Cubic BeY3PS4 from first principles

BeY3PS4 was modelled from BeSc3PS4 (P-43m; itself a randomly generated crystal) by replacing Sc by Y.

Method
Structure relaxed by PBE in the program VASP. Also run on that structure: the hybrid HSE06 (VASP). Relaxed separately: the machine-learned potential PET-OMat-S and LDA (GPAW).

Computing times, on virtual CPUs of a shared server
Method | k-points | One run
PBE (VASP) | 4×4×4 | not given
LDA (GPAW) | 4×4×4 | 74 s on 2 CPUs
HSE06 (VASP) | 3×3×3 | not given
PET-OMat-S | n/a | under 1 s on 1 CPU
One run is the wall time to compute the 9-atom cell from scratch, at fixed geometry with those k-points, plus any analysis of its bands, orbitals and charges, which differs between methods.

The HSE06 k-mesh misses a band edge, which was reached by a step of 0.22 eV along the PBE bands. The formation energy's elemental references include orthorhombic P and the S8 molecule.

Structure
Cubic, P-43m (No. 215), with a = 5.874 Å
Be 1b (1/2, 1/2, 1/2)
P 1a (0, 0, 0)
S 4e (0.298, 0.298, 0.298)
Y 3d (0, 0, 1/2)

Y has 2 P at 2.94 and 4 S at 2.75 Å; Be has 4 S at 2.05 Å.

Properties
Band gap (eV): PBE gives 1.73, HSE06 gives 2.50, LDA gives 1.59
Formation energy (eV/atom): PBE gives −1.581, PET-OMat-S gives −1.556, LDA gives −1.720
Volume per atom (Å³): PBE gives 22.52, PET-OMat-S gives 22.72, LDA gives 21.20
Mean static permittivity: PBE gives 11.6
Bulk modulus (GPa): PBE gives 75, PET-OMat-S gives 71
Harmonic-mean electron mass (m_e): PBE gives 1.095, LDA gives 0.916
Harmonic-mean hole mass (m_e): PBE gives 1.01, LDA gives 1.02
Mean electronic permittivity: PBE gives 7.74
Shear modulus (GPa): PBE gives 34, PET-OMat-S gives 29

In PBE the gap is direct; the valence edge is mainly P p, Y d and S p; the conduction edge is mainly Y d.

Stability
At 0 K, PBE finds no imaginary vibration at the zone centre.